Relaxed structures from a DFT study of these cases:
- bis(tert-butylimido)bis(dimethylamido)molybdenum adsorbed on a full inhibitor layer of bis(dimethylamino)dimethylsilane (bound by SiMe2(NMe2)2 → SiC4H12N* + C2H6N*; 1.3 per nm²) on bare W(110)
- the reaction Mo(NtBu)2(NMe2)2 → Mo(NtBu)2(NMe2)* + NMe2* (Mo(NtBu)2(NMe2)2 = bis(tert-butylimido)bis(dimethylamido)molybdenum) at a full inhibitor layer of bis(dimethylamino)dimethylsilane (bound by SiMe2(NMe2)2 → SiC4H12N* + C2H6N*; 1.3 per nm²) on bare W(110)
- the reaction [C4H12NSi]* + Mo(NtBu)2(NMe2)2 → NMe2* + [C4H12NSi]Mo(NtBu)2(NMe2)* (Mo(NtBu)2(NMe2)2 = bis(tert-butylimido)bis(dimethylamido)molybdenum) at a full inhibitor layer of bis(dimethylamino)dimethylsilane (bound by SiMe2(NMe2)2 → SiC4H12N* + C2H6N*; 1.3 per nm²) on bare W(110)
- the reaction Mo(NtBu)2(NMe2)2 → Mo(NtBu)(NMe2)2* + NtBu* (Mo(NtBu)2(NMe2)2 = bis(tert-butylimido)bis(dimethylamido)molybdenum) at a full inhibitor layer of bis(dimethylamino)dimethylsilane (bound by SiMe2(NMe2)2 → SiC4H12N* + C2H6N*; 1.3 per nm²) on bare W(110)
- bis(tert-butylimido)bis(dimethylamido)molybdenum adsorbed on a full inhibitor layer of bis(dimethylamino)dimethylsilane (bound by SiMe2(NMe2)2 → SiC4H12N* + C2H6N*; 1.3 per nm²), less one molecule per cell, on bare W(110)
- the reaction Mo(NtBu)2(NMe2)2 → Mo(NtBu)2(NMe2)* + NMe2* (Mo(NtBu)2(NMe2)2 = bis(tert-butylimido)bis(dimethylamido)molybdenum) at a full inhibitor layer of bis(dimethylamino)dimethylsilane (bound by SiMe2(NMe2)2 → SiC4H12N* + C2H6N*; 1.3 per nm²), less one molecule per cell, on bare W(110)

They can include metastable forms and reference structures, such as a clean host or a free molecule. Learned potentials proposed many of the starting structures, and made any amorphous part.

A slab (C24H66MoN8Si2W84), relaxed in r2SCAN+rVV10 with the first 42 atoms held:
185
Lattice="12.9382 0 0 -5.9863 11.47 0 0 0 30" pbc="T T F"
W 3.862 0.273 6
W 11.586 0.819 6
W 6.373 1.365 6
W 1.159 1.912 6
W 8.883 2.458 6
W 3.669 3.004 6
W -1.545 3.55 6
W 6.179 4.096 6
W 0.965 4.643 6
W 8.69 5.189 6
W 3.476 5.735 6
W -1.738 6.281 6
W 5.986 6.827 6
W 0.772 7.374 6
W 8.497 7.92 6
W 3.283 8.466 6
W -1.931 9.012 6
W 5.793 9.558 6
W 0.579 10.104 6
W -4.635 10.651 6
W 3.09 11.197 6
W 0 0 8.235
W 7.724 0.546 8.235
W 2.51 1.092 8.235
W 10.235 1.639 8.235
W 5.021 2.185 8.235
W -0.193 2.731 8.235
W 7.531 3.277 8.235
W 2.317 3.823 8.235
W 10.042 4.37 8.235
W 4.828 4.916 8.235
W -0.386 5.462 8.235
W 7.338 6.008 8.235
W 2.124 6.554 8.235
W -3.09 7.101 8.235
W 4.635 7.647 8.235
W -0.579 8.193 8.235
W 7.145 8.739 8.235
W 1.931 9.285 8.235
W -3.283 9.832 8.235
W 4.441 10.378 8.235
W -0.772 10.924 8.235
W 3.871 0.271 10.447
W -1.544 3.551 10.449
W 11.575 0.797 10.473
W 6.38 1.38 10.495
W 1.151 1.932 10.463
W 8.874 2.443 10.479
W 3.668 2.993 10.48
W 6.184 4.1 10.491
W 0.972 4.645 10.476
W 8.689 5.198 10.485
W 3.47 5.717 10.479
W -1.728 6.298 10.475
W 5.989 6.835 10.463
W 0.786 7.381 10.46
W 8.484 7.908 10.477
W 3.298 8.479 10.468
W -1.932 9.004 10.472
W 5.791 9.555 10.47
W 0.573 10.108 10.474
W -4.64 10.649 10.463
W 3.076 11.191 10.486
W 2.502 1.089 12.635
W 10.24 1.636 12.59
W -0.199 2.697 12.6
W 10.097 4.378 12.581
W 4.79 4.92 12.589
W -0.36 5.457 12.585
W 2.106 6.581 12.613
W 4.644 7.634 12.597
W 7.162 8.71 12.624
W 1.902 9.277 12.646
W -3.31 9.86 12.594
W -0.794 10.933 12.583
W 6.953 11.459 12.613
W 7.727 0.579 12.742
W 5.003 2.201 12.694
W 7.495 3.315 12.705
W 7.42 6.017 12.716
W -3.044 7.093 12.727
W -0.604 8.224 12.729
W 2.295 3.835 12.803
W 4.468 10.376 12.778
N 7.604 4.674 14.467
N -1.844 7.721 14.488
H 7.711 1.458 14.734
H 9.763 4.578 14.714
H -2.74 9.656 14.787
Si 2.987 1.971 14.932
H 5.553 4.707 14.95
H -1.062 5.789 14.868
Si 2.529 10.363 14.857
H 5.578 2.389 14.973
N 4.374 10.394 15.04
H 0.256 2.652 15.068
N 2.153 3.626 15.085
H 10.616 1.012 15.298
C 8.816 4.65 15.286
H 4.447 8.281 15.251
C 7.896 0.601 15.435
H 0.226 4.393 15.447
C 6.519 4.833 15.444
C -1.29 6.717 15.409
C -2.345 8.797 15.355
H 5.981 9.124 15.543
H 12.052 0.035 15.603
C 4.735 2.13 15.641
C 0.78 3.466 15.593
H 3.793 4.866 15.572
C 10.964 0.071 15.733
C 4.897 9.178 15.691
H 2.211 5.612 15.773
C 2.775 4.68 15.898
H 8.908 5.569 15.882
H 6.553 5.833 15.895
H -0.376 7.087 15.889
H 6.951 0.445 15.953
H 8.801 3.784 15.96
H -3.151 8.429 16.003
H -1.539 9.209 15.981
H 8.624 1.014 16.14
H 4.968 1.149 16.06
H 1.156 0.713 16.168
H 6.593 4.082 16.242
H -2.015 6.452 16.191
H 2.244 8.243 16.19
C 2.214 0.924 16.322
H 0.829 9.291 16.271
C 1.921 9.28 16.289
H -3.246 11.437 16.352
H 4.76 2.863 16.451
H 0.788 3.214 16.66
H 10.726 0.044 16.807
H 4.666 9.203 16.762
H 2.773 4.403 16.963
H 10.936 2.439 17.179
H 2.346 1.413 17.297
H 2.262 9.682 17.25
H -1.871 4.107 17.759
H 0.264 11.065 17.834
H 7.381 1.886 17.926
C 10.666 3.116 17.991
H 9.578 3.182 18.039
H 6.06 8.921 18.415
H 0.074 1.753 18.467
H 3.874 7.928 18.54
H 4.806 0.281 18.601
H 5.943 2.57 18.702
C -0.21 11.285 18.79
C 6.894 2.065 18.887
H 0.27 3.428 19.022
H 6.331 10.546 19.073
C -0.197 2.466 19.248
C 11.217 2.611 19.328
C 5.83 9.594 19.252
H -0.371 10.341 19.314
C 3.673 8.536 19.434
N 4.396 9.791 19.374
H 7.532 2.721 19.482
H 2.599 8.716 19.489
C 6.666 0.743 19.626
N 10.662 1.321 19.64
N 7.922 0.082 19.884
H 0.2 2.102 20.198
H 6.258 9.141 20.159
Mo 3.674 11.448 20.17
H -1.666 4.577 20.25
H 3.971 7.94 20.31
C 10.841 3.592 20.445
H 9.756 3.691 20.51
H 5.034 1.522 20.824
C 5.992 1.02 20.977
H 11.212 3.232 21.406
H 5.812 0.086 21.511
H 6.629 1.656 21.594
H 11.829 0.628 22.099
N 3.873 11.372 22.122
H 1.939 10.672 22.521
C 11.062 0.328 22.811
C 2.835 10.98 23.054
H 5.48 10.986 23.43
H 10.852 1.176 23.479
H 8.563 0.341 23.727
H 3.171 10.144 23.683

A slab (C24H66MoN8Si2W84), relaxed in r2SCAN+rVV10 with the first 42 atoms held:
185
Lattice="12.9382 0 0 -5.9863 11.47 0 0 0 30" pbc="T T F"
W 3.862 0.273 6
W 11.586 0.819 6
W 6.373 1.365 6
W 1.159 1.912 6
W 8.883 2.458 6
W 3.669 3.004 6
W -1.545 3.55 6
W 6.179 4.096 6
W 0.965 4.643 6
W 8.69 5.189 6
W 3.476 5.735 6
W -1.738 6.281 6
W 5.986 6.827 6
W 0.772 7.374 6
W 8.497 7.92 6
W 3.283 8.466 6
W -1.931 9.012 6
W 5.793 9.558 6
W 0.579 10.104 6
W -4.635 10.651 6
W 3.09 11.197 6
W 0 0 8.235
W 7.724 0.546 8.235
W 2.51 1.092 8.235
W 10.235 1.639 8.235
W 5.021 2.185 8.235
W -0.193 2.731 8.235
W 7.531 3.277 8.235
W 2.317 3.823 8.235
W 10.042 4.37 8.235
W 4.828 4.916 8.235
W -0.386 5.462 8.235
W 7.338 6.008 8.235
W 2.124 6.554 8.235
W -3.09 7.101 8.235
W 4.635 7.647 8.235
W -0.579 8.193 8.235
W 7.145 8.739 8.235
W 1.931 9.285 8.235
W -3.283 9.832 8.235
W 4.441 10.378 8.235
W -0.772 10.924 8.235
W -1.535 3.55 10.449
W 3.852 0.263 10.485
W 11.573 0.801 10.474
W 6.377 1.364 10.485
W 1.164 1.923 10.47
W 8.882 2.443 10.466
W 3.659 2.978 10.477
W 6.189 4.101 10.468
W 0.979 4.654 10.48
W 8.696 5.207 10.504
W 3.472 5.729 10.465
W -1.742 6.281 10.458
W 5.994 6.835 10.456
W 0.777 7.389 10.463
W 8.496 7.915 10.493
W 3.286 8.472 10.477
W -1.942 8.988 10.47
W 5.793 9.556 10.464
W 0.571 10.123 10.473
W -4.64 10.669 10.477
W 3.077 11.188 10.486
W 4.837 4.923 12.547
W 0.012 0.004 12.593
W 10.257 1.636 12.579
W 5.019 2.204 12.606
W -0.183 2.735 12.599
W 10.095 4.373 12.591
W -0.414 5.468 12.588
W 4.648 7.627 12.593
W -0.58 8.186 12.585
W 7.131 8.728 12.605
W -0.763 10.917 12.625
W 7.734 0.573 12.737
W 7.518 3.279 12.671
W 2.268 3.875 12.711
W 7.373 5.977 12.733
W 2.14 6.572 12.704
W 1.935 9.266 12.665
W -3.321 9.87 12.688
W 2.512 1.125 12.789
W 4.464 10.371 12.774
W -3.097 7.148 12.89
N 7.658 4.462 14.485
N 2.101 5.271 14.479
H 7.656 1.485 14.707
H 9.824 4.652 14.669
H -0.032 5.045 14.74
H 4.922 1.699 14.914
H 4.163 5.551 14.924
N -3.216 7.237 14.887
Si 2.561 10.41 14.866
N 2.836 1.289 14.988
H 5.634 4.24 15.023
N 4.404 10.449 15.046
Si -2.934 10.905 15.006
H -0.365 10.844 15.051
H 10.666 1.075 15.234
C 8.915 4.329 15.227
H 3.855 3.1 15.251
C 0.881 5.36 15.29
H -1.153 7.309 15.267
H 4.484 8.348 15.316
C 7.937 0.671 15.429
C 4.009 2.04 15.441
H 1.475 2.823 15.433
C 3.186 5.567 15.416
H 7.723 6.672 15.358
H 8.03 8.398 15.356
H 0.796 1.202 15.528
C 6.609 4.268 15.5
H 6.022 9.194 15.526
H 12.081 0.09 15.59
H 9.061 3.301 15.571
C 8.467 7.428 15.614
C 10.993 0.142 15.7
C 1.68 1.798 15.745
H 0.751 6.373 15.684
C 4.948 9.253 15.715
C -1.208 10.637 15.728
C -2.086 7.08 15.787
H 3.059 6.555 15.876
H 7.047 0.523 16.042
H 8.712 1.13 16.047
H 6.751 3.318 16.033
H -1.144 9.573 15.958
H 8.933 4.989 16.104
H 0.924 4.662 16.151
H 6.626 5.076 16.245
H -2 6.053 16.176
H 3.174 4.828 16.262
H 2.356 8.366 16.348
H 0.919 9.383 16.408
C 2.008 9.397 16.373
H -5.037 10.413 16.401
H 4.186 1.901 16.515
C -3.956 10.447 16.544
H -1.034 2.725 16.745
H 8.626 7.396 16.699
H -2.177 7.75 16.651
H -1.035 11.201 16.652
H 10.751 0.161 16.772
H 1.881 1.796 16.823
H 4.771 9.3 16.799
H -3.636 9.473 16.912
H 2.371 9.873 17.294
H -3.737 11.171 17.334
H -1.744 4.118 17.573
C -1.515 3.054 17.67
H 10.484 2.507 17.793
H 0.187 0.937 18.128
H 5.787 2.273 18.069
H 0.97 7.976 18.443
H 3.761 0.851 18.558
Mo 2.182 4.357 18.553
N 0.611 3.577 18.654
H 0.07 6.466 18.696
H 3.408 7.966 18.69
C -0.592 2.824 18.876
N 2.153 6.292 18.889
C -0.284 1.332 19.03
C 0.923 7.053 19.033
C 5.841 2.546 19.125
N 3.626 3.502 19.1
H 11.737 0.766 19.216
H 6.272 3.546 19.196
H 4.22 6.468 19.198
C 3.311 7.06 19.304
C 3.834 1.122 19.613
H 6.504 1.839 19.63
C 4.444 2.519 19.758
H 0.395 1.175 19.869
H 2.829 1.103 20.038
H -1.481 4.416 20.049
H 4.447 0.373 20.119
H 0.761 7.334 20.084
C -1.263 3.352 20.15
H 10.741 2.818 20.341
H 3.22 7.377 20.352
H -0.599 3.217 21.006
C 4.537 2.897 21.241
H 4.963 3.896 21.348
H 3.542 2.9 21.688
H 5.166 2.186 21.782

A slab (C24H66MoN8Si2W84, net moment 1 μB), relaxed in r2SCAN+rVV10 with the first 42 atoms held:
185
Lattice="12.9382 0 0 -5.9863 11.47 0 0 0 30" pbc="T T F"
W 3.862 0.273 6
W 11.586 0.819 6
W 6.373 1.365 6
W 1.159 1.912 6
W 8.883 2.458 6
W 3.669 3.004 6
W -1.545 3.55 6
W 6.179 4.096 6
W 0.965 4.643 6
W 8.69 5.189 6
W 3.476 5.735 6
W -1.738 6.281 6
W 5.986 6.827 6
W 0.772 7.374 6
W 8.497 7.92 6
W 3.283 8.466 6
W -1.931 9.012 6
W 5.793 9.558 6
W 0.579 10.104 6
W -4.635 10.651 6
W 3.09 11.197 6
W 0 0 8.235
W 7.724 0.546 8.235
W 2.51 1.092 8.235
W 10.235 1.639 8.235
W 5.021 2.185 8.235
W -0.193 2.731 8.235
W 7.531 3.277 8.235
W 2.317 3.823 8.235
W 10.042 4.37 8.235
W 4.828 4.916 8.235
W -0.386 5.462 8.235
W 7.338 6.008 8.235
W 2.124 6.554 8.235
W -3.09 7.101 8.235
W 4.635 7.647 8.235
W -0.579 8.193 8.235
W 7.145 8.739 8.235
W 1.931 9.285 8.235
W -3.283 9.832 8.235
W 4.441 10.378 8.235
W -0.772 10.924 8.235
W -1.536 3.55 10.448
W 3.852 0.263 10.486
W 11.573 0.801 10.474
W 6.377 1.365 10.484
W 1.164 1.923 10.471
W 8.881 2.443 10.466
W 3.659 2.977 10.478
W 6.189 4.101 10.468
W 0.98 4.655 10.483
W 8.696 5.208 10.503
W 3.472 5.729 10.465
W -1.742 6.281 10.459
W 5.994 6.835 10.455
W 0.777 7.388 10.462
W 8.496 7.916 10.493
W 3.285 8.471 10.476
W -1.943 8.988 10.469
W 5.793 9.556 10.464
W 0.571 10.123 10.472
W -4.64 10.669 10.478
W 3.077 11.188 10.485
W 4.837 4.923 12.547
W 0.012 0.005 12.594
W 10.257 1.636 12.579
W 5.021 2.204 12.607
W -0.183 2.735 12.6
W 10.095 4.373 12.59
W -0.414 5.47 12.586
W 4.647 7.625 12.591
W -0.58 8.185 12.584
W 7.133 8.728 12.606
W -0.76 10.915 12.62
W 7.735 0.574 12.737
W 7.516 3.279 12.67
W 2.267 3.877 12.714
W 7.373 5.979 12.73
W 2.139 6.574 12.711
W 1.934 9.263 12.662
W -3.322 9.871 12.689
W 2.513 1.127 12.794
W 4.464 10.37 12.771
W -3.097 7.147 12.895
N 7.648 4.469 14.483
N 2.1 5.294 14.495
H 7.662 1.485 14.71
H 9.811 4.642 14.682
H -0.035 5.069 14.744
H 4.959 1.646 14.888
H 4.148 5.617 14.945
N -3.218 7.229 14.894
Si 2.562 10.412 14.857
N 2.864 1.284 14.999
H 5.617 4.287 15.004
N 4.405 10.437 15.042
Si -2.94 10.895 15.012
H -0.375 10.826 15.068
H 10.673 1.06 15.243
H 3.927 3.073 15.232
C 8.897 4.327 15.235
C 0.878 5.356 15.305
H -1.155 7.264 15.279
H 4.468 8.335 15.298
H 8.032 8.402 15.343
C 7.94 0.669 15.431
C 4.061 2.011 15.427
H 7.72 6.676 15.373
H 1.557 2.856 15.459
C 6.59 4.286 15.488
C 3.184 5.539 15.454
H 6.013 9.168 15.518
H 12.092 0.071 15.572
H 0.829 1.258 15.569
H 9.033 3.298 15.579
C 8.466 7.435 15.618
C 11.005 0.123 15.697
H 0.747 6.357 15.731
C 4.938 9.234 15.705
C -1.219 10.602 15.737
C 1.735 1.826 15.773
C -2.093 7.05 15.796
H -1.159 9.532 15.937
H 7.05 0.519 16.045
H 8.717 1.126 16.048
H 6.706 3.326 16.011
H 3.024 6.481 15.995
H 0.908 4.633 16.141
H 8.91 4.985 16.115
H 3.225 4.738 16.218
H 6.618 5.085 16.243
H -2.025 6.02 16.183
H 2.335 8.348 16.29
C 2.002 9.383 16.349
H 0.914 9.385 16.387
H -5.05 10.404 16.401
H 4.258 1.87 16.498
C -3.971 10.45 16.55
H 8.624 7.42 16.703
H -2.174 7.719 16.663
H -1.046 11.14 16.678
H 10.775 0.133 16.772
H 1.951 1.814 16.848
H -1.179 2.715 16.802
H 4.759 9.274 16.789
H -3.643 9.483 16.928
H 2.379 9.83 17.278
H -3.762 11.182 17.335
C 11.269 2.976 17.745
H -1.929 4.036 17.711
H 10.347 2.395 17.834
H 0.109 0.889 18.083
H 5.708 2.538 18.147
H 0.742 7.89 18.234
H 3.776 0.937 18.463
H -0.152 6.388 18.55
H 3.166 7.939 18.614
Mo 1.988 4.328 18.701
N 0.442 3.494 18.753
C -0.739 2.698 18.935
N 1.914 6.278 18.91
C 0.664 7.021 18.898
C -0.383 1.211 19.003
H 11.658 0.603 19.147
C 5.732 2.694 19.227
N 3.465 3.516 19.23
H 3.951 6.522 19.346
C 3.033 7.108 19.318
H 6.113 3.7 19.416
C 3.801 1.12 19.539
H 6.422 1.968 19.666
H 0.297 1.027 19.837
C 4.328 2.529 19.824
H 2.786 1.012 19.925
H 0.419 7.386 19.905
H 4.439 0.362 20.001
C -1.419 3.136 20.238
H -1.658 4.2 20.201
H 2.86 7.541 20.313
H 10.595 2.574 20.393
H -0.755 2.961 21.086
C 4.369 2.776 21.336
H 4.721 3.788 21.544
H 5.04 2.063 21.822
H 3.37 2.665 21.761

A slab (C24H66MoN8Si2W84), relaxed in r2SCAN+rVV10 with the first 42 atoms held:
185
Lattice="12.9382 0 0 -5.9863 11.47 0 0 0 30" pbc="T T F"
W 3.862 0.273 6
W 11.586 0.819 6
W 6.373 1.365 6
W 1.159 1.912 6
W 8.883 2.458 6
W 3.669 3.004 6
W -1.545 3.55 6
W 6.179 4.096 6
W 0.965 4.643 6
W 8.69 5.189 6
W 3.476 5.735 6
W -1.738 6.281 6
W 5.986 6.827 6
W 0.772 7.374 6
W 8.497 7.92 6
W 3.283 8.466 6
W -1.931 9.012 6
W 5.793 9.558 6
W 0.579 10.104 6
W -4.635 10.651 6
W 3.09 11.197 6
W 0 0 8.235
W 7.724 0.546 8.235
W 2.51 1.092 8.235
W 10.235 1.639 8.235
W 5.021 2.185 8.235
W -0.193 2.731 8.235
W 7.531 3.277 8.235
W 2.317 3.823 8.235
W 10.042 4.37 8.235
W 4.828 4.916 8.235
W -0.386 5.462 8.235
W 7.338 6.008 8.235
W 2.124 6.554 8.235
W -3.09 7.101 8.235
W 4.635 7.647 8.235
W -0.579 8.193 8.235
W 7.145 8.739 8.235
W 1.931 9.285 8.235
W -3.283 9.832 8.235
W 4.441 10.378 8.235
W -0.772 10.924 8.235
W -1.54 3.55 10.445
W 3.286 8.458 10.449
W 3.874 0.265 10.456
W 11.585 0.814 10.46
W 6.377 1.38 10.488
W 1.156 1.924 10.471
W 8.877 2.45 10.465
W 3.667 2.99 10.486
W 6.179 4.106 10.487
W 0.974 4.643 10.47
W 8.687 5.2 10.475
W 3.471 5.717 10.48
W -1.722 6.296 10.47
W 6.001 6.859 10.482
W 0.79 7.389 10.474
W 8.49 7.904 10.466
W -1.93 9.004 10.477
W 5.782 9.561 10.469
W 0.572 10.107 10.486
W -4.651 10.626 10.487
W 3.075 11.186 10.484
W 12.919 0.015 12.642
W 10.254 1.634 12.585
W -0.186 2.704 12.604
W 10.102 4.367 12.568
W 4.802 4.937 12.586
W -0.347 5.45 12.587
W 2.099 6.581 12.618
W 4.601 7.648 12.594
W -3.293 9.855 12.585
W 4.43 10.387 12.602
W -0.783 10.939 12.606
W 7.723 0.589 12.711
W 2.493 1.09 12.664
W 5.014 2.207 12.685
W 7.512 3.319 12.682
W 7.418 6.005 12.736
W -3.044 7.067 12.672
W -0.612 8.21 12.747
W 1.906 9.291 12.72
W 2.3 3.832 12.8
W 7.122 8.715 12.843
N 7.708 4.597 14.476
N -1.934 7.707 14.479
H 8.032 1.559 14.568
H 9.874 4.768 14.612
H -2.817 9.654 14.746
N 7.083 8.911 14.847
H 5.579 2.247 14.898
H -1.131 5.797 14.914
H 6.572 10.964 14.944
Si 2.955 1.981 14.961
Si 1.638 10.405 14.966
N 2.248 3.704 15.078
H 5.709 4.478 15.085
H 0.289 2.88 15.209
C 8.969 4.513 15.207
H 4.311 8.925 15.16
C -2.676 8.69 15.281
H -0.802 10.603 15.295
C 8.081 0.754 15.368
H 3.98 4.864 15.419
C -1.421 6.717 15.434
H 7.67 6.99 15.428
C 6.699 4.488 15.53
H 0.408 4.636 15.466
C 7.188 10.2 15.478
H -4.724 10.574 15.474
C 4.737 2.068 15.597
H 9.103 3.516 15.641
H 2.093 7.765 15.634
H -3.647 8.295 15.566
H 9.105 0.845 15.734
C 0.896 3.679 15.653
H 2.458 5.682 15.718
H 4.496 10.594 15.742
C 2.982 4.728 15.823
H 6.003 7.378 15.828
C 7.017 7.8 15.771
C 0.014 10.176 15.891
H 4.933 1.088 16.032
H 9.002 5.258 16.017
H -0.545 7.099 15.974
H -0.2 9.115 15.989
C 4.18 9.589 16.027
H 7.38 1.129 16.122
H 6.838 3.563 16.102
H 6.774 5.325 16.235
H -2.185 6.443 16.174
H -2.135 8.974 16.19
H 4.832 2.82 16.384
N 2.761 9.604 16.434
H 1.147 1.051 16.537
C 2.229 1.18 16.541
H 6.825 10.187 16.514
H 11.477 1.576 16.617
C 2.316 8.197 16.619
H 2.691 0.199 16.687
H 0.949 3.506 16.737
H 7.328 8.094 16.784
H 4.813 9.229 16.845
H 3.044 4.468 16.893
H -0.01 10.639 16.882
H 3.104 7.619 17.107
H 10.285 2.754 17.184
H 1.416 8.155 17.235
H 2.501 1.802 17.405
C 11.17 2.186 17.471
H -0.964 2.887 17.701
N 9.791 0.425 18.345
H 6.44 11.339 18.282
Mo 2.759 10.498 18.366
H 5.577 1.068 18.461
H 7.252 1.643 18.499
C 10.868 1.316 18.694
H 5.27 7.512 18.746
C 6.533 0.996 18.997
N 1.015 11.093 19.003
C 12.11 0.521 19.098
H -0.886 10.213 19.144
H -0.002 1.198 19.33
N 3.318 9.22 19.42
H 5.987 8.963 19.462
H 9.508 2.757 19.579
H 3.093 6.588 19.651
C 5.424 8.054 19.681
H 0.456 9.181 19.67
C 0.08 10.203 19.667
C 10.398 2.192 19.861
H 6.372 1.36 20.021
H 5.915 11.378 19.976
H 11.184 2.898 20.142
C 4.077 8.4 20.326
H 6.017 7.426 20.35
C 3.278 7.117 20.588
H 10.157 1.572 20.726
H -0.095 10.518 20.704
H 2.316 7.356 21.045
H 3.828 6.455 21.26
H 4.853 10.077 21.46
C 4.29 9.161 21.639
H 3.328 9.428 22.079
H 4.842 8.543 22.351

A slab (C18H48MoN6SiW84), relaxed in r2SCAN+rVV10 with the first 42 atoms held:
158
Lattice="12.9382 0 0 -5.9863 11.47 0 0 0 30" pbc="T T F"
W 3.862 0.273 6
W 11.586 0.819 6
W 6.373 1.365 6
W 1.159 1.912 6
W 8.883 2.458 6
W 3.669 3.004 6
W -1.545 3.55 6
W 6.179 4.096 6
W 0.965 4.643 6
W 8.69 5.189 6
W 3.476 5.735 6
W -1.738 6.281 6
W 5.986 6.827 6
W 0.772 7.374 6
W 8.497 7.92 6
W 3.283 8.466 6
W -1.931 9.012 6
W 5.793 9.558 6
W 0.579 10.104 6
W -4.635 10.651 6
W 3.09 11.197 6
W 0 0 8.235
W 7.724 0.546 8.235
W 2.51 1.092 8.235
W 10.235 1.639 8.235
W 5.021 2.185 8.235
W -0.193 2.731 8.235
W 7.531 3.277 8.235
W 2.317 3.823 8.235
W 10.042 4.37 8.235
W 4.828 4.916 8.235
W -0.386 5.462 8.235
W 7.338 6.008 8.235
W 2.124 6.554 8.235
W -3.09 7.101 8.235
W 4.635 7.647 8.235
W -0.579 8.193 8.235
W 7.145 8.739 8.235
W 1.931 9.285 8.235
W -3.283 9.832 8.235
W 4.441 10.378 8.235
W -0.772 10.924 8.235
W 3.856 0.272 10.471
W 11.577 0.803 10.481
W 6.379 1.373 10.482
W 1.156 1.913 10.47
W 8.88 2.442 10.474
W 3.667 3.001 10.467
W -1.54 3.551 10.466
W 6.187 4.104 10.479
W 0.967 4.643 10.476
W 8.688 5.183 10.482
W 3.475 5.735 10.465
W -1.734 6.284 10.465
W 5.99 6.834 10.471
W 0.777 7.377 10.464
W 8.49 7.909 10.481
W 3.296 8.477 10.473
W -1.932 9.013 10.468
W 5.792 9.556 10.468
W 0.574 10.119 10.471
W -4.639 10.648 10.472
W 3.081 11.191 10.486
W 2.511 1.098 12.634
W 10.247 1.647 12.594
W 4.992 2.19 12.621
W 2.307 3.818 12.634
W 10.083 4.373 12.599
W 4.787 4.914 12.597
W -0.367 5.475 12.636
W 2.12 6.572 12.629
W -3.074 7.097 12.633
W 4.641 7.642 12.61
W -0.585 8.201 12.629
W 7.156 8.711 12.635
W 1.912 9.285 12.644
W -3.29 9.82 12.632
W -0.79 10.924 12.618
W -5.971 11.458 12.61
W 7.713 0.586 12.743
W -0.18 2.721 12.654
W 7.493 3.306 12.693
W 7.384 6.001 12.728
W 4.458 10.379 12.782
N 7.471 4.631 14.462
H 7.593 1.486 14.724
H 9.604 4.7 14.786
H 5.36 4.578 14.861
Si 2.497 10.419 14.854
H -0.137 2.994 15.097
N 4.335 10.46 15.054
H 10.551 1.091 15.235
C 8.65 4.661 15.342
H 0.35 5.477 15.282
H 4.422 8.358 15.345
C 7.815 0.643 15.432
C 6.327 4.564 15.385
H 12.006 0.145 15.55
H 5.956 9.217 15.584
C 10.921 0.168 15.691
H 1.562 0.504 15.723
C 4.875 9.27 15.743
H 3.792 1.8 15.776
H 6.87 0.457 15.946
H 6.347 3.631 15.965
H 8.674 3.771 15.984
H 8.65 5.561 15.972
H 8.53 1.087 16.13
C -0.518 3.099 16.147
H -1.581 3.367 16.063
H 6.344 5.415 16.077
H 2.132 8.247 16.076
H 4.526 0.247 16.195
H 0.745 9.328 16.18
C 1.836 9.285 16.218
C 0.037 5.42 16.346
H -3.624 10.495 16.266
H -1.022 5.716 16.382
C 4.076 1.153 16.611
H -0.428 2.119 16.616
C -4.105 11.416 16.609
H 10.7 0.186 16.769
H 3.909 6.061 16.759
H 4.664 9.324 16.818
N 0.23 4.089 16.864
H 0.629 6.145 16.904
H 4.818 1.671 17.222
H 2.166 9.626 17.207
H -4.99 11.153 17.195
C 2.846 0.791 17.449
H 4.831 3.861 17.674
C 4.031 6.482 17.761
H 5.026 6.931 17.836
N 2.155 1.982 17.861
H 3.285 7.266 17.896
Mo 1.427 3.505 18.326
H -2.188 10.568 18.409
C 3.276 0.013 18.698
C 4.921 4.314 18.661
N 2.542 4.824 18.667
H 5.924 4.734 18.77
C 3.854 5.395 18.827
H 3.943 0.622 19.311
H -3.581 11.213 19.299
H 4.782 3.529 19.408
H 0.026 1.152 19.534
N 0.401 3.168 19.971
C 3.939 6.016 20.227
C -0.187 1.889 20.307
H 11.66 1.971 20.414
H 4.917 6.479 20.381
H 3.168 6.778 20.35
H 0.672 5.094 20.746
C 0.179 4.158 21.003
H 3.792 5.248 20.988
H -0.893 4.356 21.137
H 0.208 1.513 21.263
H 0.572 3.811 21.97
